Relaxed structures: I41/amd HfSiO4(110) on P2/c YTaO4(010)

2 cells of HfSiO4(110) on 2 of YTaO4(010), with [1-1-1] along [001]; the film is strained by +1.5% and −4.3% in the plane and +2.1% along its normal. The learned potential PET-MAD placed the film on the substrate, for up to three pairs of terminations. DFT then relaxed up to 6 Å on each side of the interface, with the rest of the substrate held and the rest of the film rigid, and the same atoms of each slab alone.

The interface (16 Hf, 128 O, 16 Si, 16 Ta and 16 Y atoms), relaxed in r2SCAN+rVV10:
192
Lattice="0.6015 5.2583 0 -10.2164 0 0 0 0 53.76" pbc="T T F"
O -6.535 0.232 6.846
O -1.427 0.232 6.846
O -8.489 2.405 6.845
O -3.381 2.405 6.845
Y -4.659 3.946 7.801
Y 0.45 3.946 7.801
Ta -7.515 1.316 7.959
Ta -2.406 1.316 7.959
O -8.877 0.078 8.703
O -3.769 0.078 8.703
O -6.148 2.553 8.706
O -1.04 2.553 8.706
O -8.536 2.687 9.509
O -3.428 2.687 9.509
O -5.889 5.2 9.51
O -0.78 5.2 9.51
Ta -7.212 3.943 10.204
Ta -2.104 3.943 10.204
Y -4.958 1.315 10.557
Y 0.15 1.315 10.557
O -6.039 3.128 11.392
O -0.931 3.128 11.392
O -8.385 4.76 11.39
O -3.277 4.76 11.39
O -6.33 0.522 12.294
O -1.222 0.522 12.294
O -8.694 2.107 12.294
O -3.585 2.107 12.294
Y -4.657 3.944 13.122
Y 0.451 3.944 13.122
Ta -7.512 1.315 13.508
Ta -2.404 1.315 13.508
O -8.843 0.04 14.229
O -3.735 0.04 14.229
O -6.181 2.59 14.229
O -1.073 2.59 14.229
O -8.543 2.669 14.904
O -3.434 2.669 14.904
O -5.88 5.219 14.904
O -0.772 5.219 14.904
Ta -7.211 3.944 15.624
Ta -2.103 3.944 15.624
Y -4.958 1.315 16.011
Y 0.15 1.315 16.011
O -6.03 3.151 16.838
O -0.921 3.151 16.838
O -8.393 4.736 16.838
O -3.285 4.736 16.838
O -6.33 0.522 17.726
O -1.222 0.522 17.726
O -8.694 2.107 17.726
O -3.585 2.107 17.726
Y -4.657 3.944 18.553
Y 0.451 3.944 18.553
Ta -7.512 1.315 18.94
Ta -2.404 1.315 18.94
O -8.843 0.04 19.661
O -3.735 0.04 19.661
O -6.181 2.59 19.661
O -1.073 2.59 19.661
O -8.543 2.669 20.335
O -3.434 2.669 20.335
O -5.88 5.219 20.335
O -0.772 5.219 20.335
Ta -7.211 3.944 21.056
Ta -2.103 3.944 21.056
Y -4.958 1.315 21.443
Y 0.15 1.315 21.443
O -6.03 3.151 22.27
O -0.921 3.151 22.27
O -8.393 4.736 22.27
O -3.285 4.736 22.27
O -1.226 0.555 23.111
O -6.293 0.584 23.202
O -8.679 2.055 23.153
O -3.615 2.071 23.161
Y -9.746 3.934 23.932
Y -4.677 3.935 24.007
Ta -7.522 1.306 24.432
Ta -2.392 1.318 24.358
O -1.051 2.609 25.065
O -8.253 5.251 25.098
O -3.706 0.003 25.181
O -6.193 2.588 25.294
O -0.739 5.197 25.617
O -8.576 2.681 25.679
O -3.412 2.672 25.693
O -5.888 5.171 25.701
Ta -1.986 3.918 26.539
Y -4.921 1.245 26.622
Ta -7.319 3.979 26.628
Y 0.11 1.304 26.706
O -8.476 0.322 27.614
O -1.436 2.421 27.645
O -3.221 4.202 27.89
O -6.096 3.896 28.023
O -8.691 3.231 28.131
O -0.6 4.79 28.071
O -6.245 1.43 28.458
O -3.687 1.398 28.514
Si 0.452 4.034 29.057
Hf -7.521 0.05 29.391
Hf -2.426 2.821 29.39
Si -4.986 1.458 29.481
O -0.292 2.941 30.048
O -9.057 5.179 30.025
O -5.522 0.266 30.412
O -4.448 2.683 30.365
O -1.976 1.337 30.824
O -7.986 1.561 30.816
O -6.769 3.956 30.922
O -2.586 4.205 30.888
Hf 0.134 1.437 31.602
Si -2.551 0.142 31.756
Si -7.402 2.74 31.763
Hf -4.676 4.079 31.826
O -0.558 5.124 32.549
O -8.789 3.005 32.565
O -3.873 0.407 32.664
O -6.07 2.464 32.657
O -9.017 0.383 33.185
O -0.931 2.491 33.191
O -3.638 3.029 33.263
O -5.706 5.104 33.278
Si -7.68 0.126 34.09
Hf -4.976 1.441 34.107
Si -2.271 2.755 34.09
Hf 0.433 4.07 34.107
O -7.088 1.335 34.984
O -2.867 1.55 34.987
O -1.68 3.964 34.984
O -7.675 4.18 34.987
O -4.684 0.02 35.6
O -0.464 0.238 35.594
O -9.492 2.649 35.6
O -5.271 2.867 35.594
Hf -2.571 0.128 36.476
Si 0.133 1.44 36.494
Hf -7.378 2.757 36.476
Si -4.675 4.07 36.494
O -8.732 1.206 37.366
O -1.218 1.673 37.369
O -3.323 3.835 37.366
O -6.025 4.302 37.369
O -3.623 1.206 37.955
O -6.326 1.673 37.951
O -8.43 3.835 37.955
O -0.917 4.302 37.951
Hf -7.681 0.126 38.843
Si -4.976 1.44 38.826
Hf -2.272 2.756 38.843
Si 0.433 4.069 38.826
O -9.793 0.02 39.72
O -5.572 0.236 39.724
O -4.384 2.649 39.72
O -0.162 2.865 39.724
O -1.98 1.335 40.336
O -7.976 1.552 40.33
O -6.787 3.964 40.336
O -2.567 4.181 40.33
Si -2.572 0.126 41.23
Hf 0.134 1.442 41.212
Si -7.379 2.755 41.23
Hf -4.674 4.072 41.212
O -3.924 0.387 42.093
O -6.025 2.492 42.089
O -8.731 3.016 42.093
O -0.616 5.121 42.089
O -9.032 0.387 42.703
O -0.917 2.493 42.707
O -3.623 3.016 42.703
O -5.724 5.122 42.707
Si -7.68 0.126 43.552
Hf -4.977 1.442 43.602
Si -2.271 2.755 43.552
Hf 0.432 4.071 43.602
O -7.106 1.364 44.428
O -2.851 1.525 44.435
O -1.697 3.993 44.428
O -7.658 4.154 44.435
O -4.818 0.077 45.141
O -0.333 0.186 45.13
O -9.625 2.707 45.141
O -5.141 2.815 45.13
Hf -2.568 0.127 45.871
Hf -7.375 2.757 45.871
Si 0.134 1.442 46.121
Si -4.674 4.071 46.121
O -1.305 1.391 46.915
O -8.639 1.483 46.907
O -6.113 4.02 46.915
O -3.23 4.112 46.907

The strained slab of I41/amd HfSiO4(110) alone (16 Hf, 64 O and 16 Si atoms), relaxed in r2SCAN+rVV10:
96
Lattice="0.6015 5.2583 0 -10.2164 0 0 0 0 32" pbc="T T F"
O -6.417 1.391 6.757
O -3.526 1.452 6.771
O -1.008 4.02 6.757
O -8.333 4.081 6.772
Si -4.975 1.434 7.546
Si 0.433 4.063 7.547
Hf -7.682 0.119 7.788
Hf -2.273 2.748 7.788
O -9.921 0.081 8.51
O -5.444 0.189 8.544
O -4.513 2.711 8.51
O -0.036 2.818 8.544
O -1.995 1.359 9.235
O -7.961 1.519 9.227
O -6.803 3.988 9.236
O -2.552 4.148 9.227
Si -2.571 0.12 10.109
Hf 0.134 1.436 10.064
Si -7.378 2.749 10.11
Hf -4.673 4.066 10.064
O -3.92 0.384 10.963
O -6.022 2.479 10.952
O -8.727 3.013 10.963
O -0.614 5.109 10.952
O -9.03 0.382 11.566
O -0.914 2.484 11.572
O -3.621 3.011 11.566
O -5.721 5.113 11.572
Si -7.678 0.12 12.433
Hf -4.974 1.436 12.45
Si -2.268 2.749 12.433
Hf 0.435 4.065 12.45
O -7.086 1.329 13.327
O -2.864 1.545 13.33
O -1.677 3.959 13.327
O -7.672 4.174 13.33
O -4.681 0.015 13.943
O -0.461 0.232 13.937
O -9.489 2.644 13.943
O -5.269 2.861 13.937
Hf -2.568 0.123 14.819
Si 0.135 1.435 14.836
Hf -7.376 2.752 14.819
Si -4.672 4.064 14.836
O -8.729 1.201 15.709
O -1.215 1.668 15.711
O -3.32 3.83 15.709
O -6.022 4.297 15.711
O -3.62 1.2 16.298
O -6.323 1.667 16.294
O -8.428 3.829 16.298
O -0.914 4.297 16.294
Hf -7.678 0.121 17.186
Si -4.973 1.435 17.169
Hf -2.269 2.75 17.186
Si 0.436 4.064 17.169
O -9.79 0.015 18.063
O -5.569 0.231 18.067
O -4.382 2.644 18.063
O -0.16 2.86 18.067
O -1.977 1.329 18.679
O -7.973 1.547 18.673
O -6.784 3.959 18.679
O -2.564 4.176 18.673
Si -2.569 0.121 19.573
Hf 0.136 1.437 19.555
Si -7.377 2.75 19.573
Hf -4.671 4.066 19.555
O -3.921 0.382 20.436
O -6.023 2.487 20.432
O -8.729 3.011 20.436
O -0.614 5.116 20.432
O -9.029 0.381 21.046
O -0.914 2.488 21.05
O -3.62 3.011 21.046
O -5.722 5.117 21.05
Si -7.677 0.121 21.895
Hf -4.974 1.437 21.945
Si -2.268 2.75 21.895
Hf 0.435 4.066 21.945
O -7.104 1.359 22.771
O -2.848 1.52 22.778
O -1.695 3.988 22.771
O -7.655 4.149 22.778
O -4.815 0.072 23.484
O -0.331 0.181 23.473
O -9.623 2.702 23.484
O -5.138 2.81 23.473
Hf -2.565 0.122 24.214
Hf -7.373 2.751 24.214
Si 0.136 1.436 24.463
Si -4.671 4.066 24.463
O -8.637 1.478 25.25
O -3.228 4.107 25.25
O -1.303 1.385 25.258
O -6.11 4.015 25.258
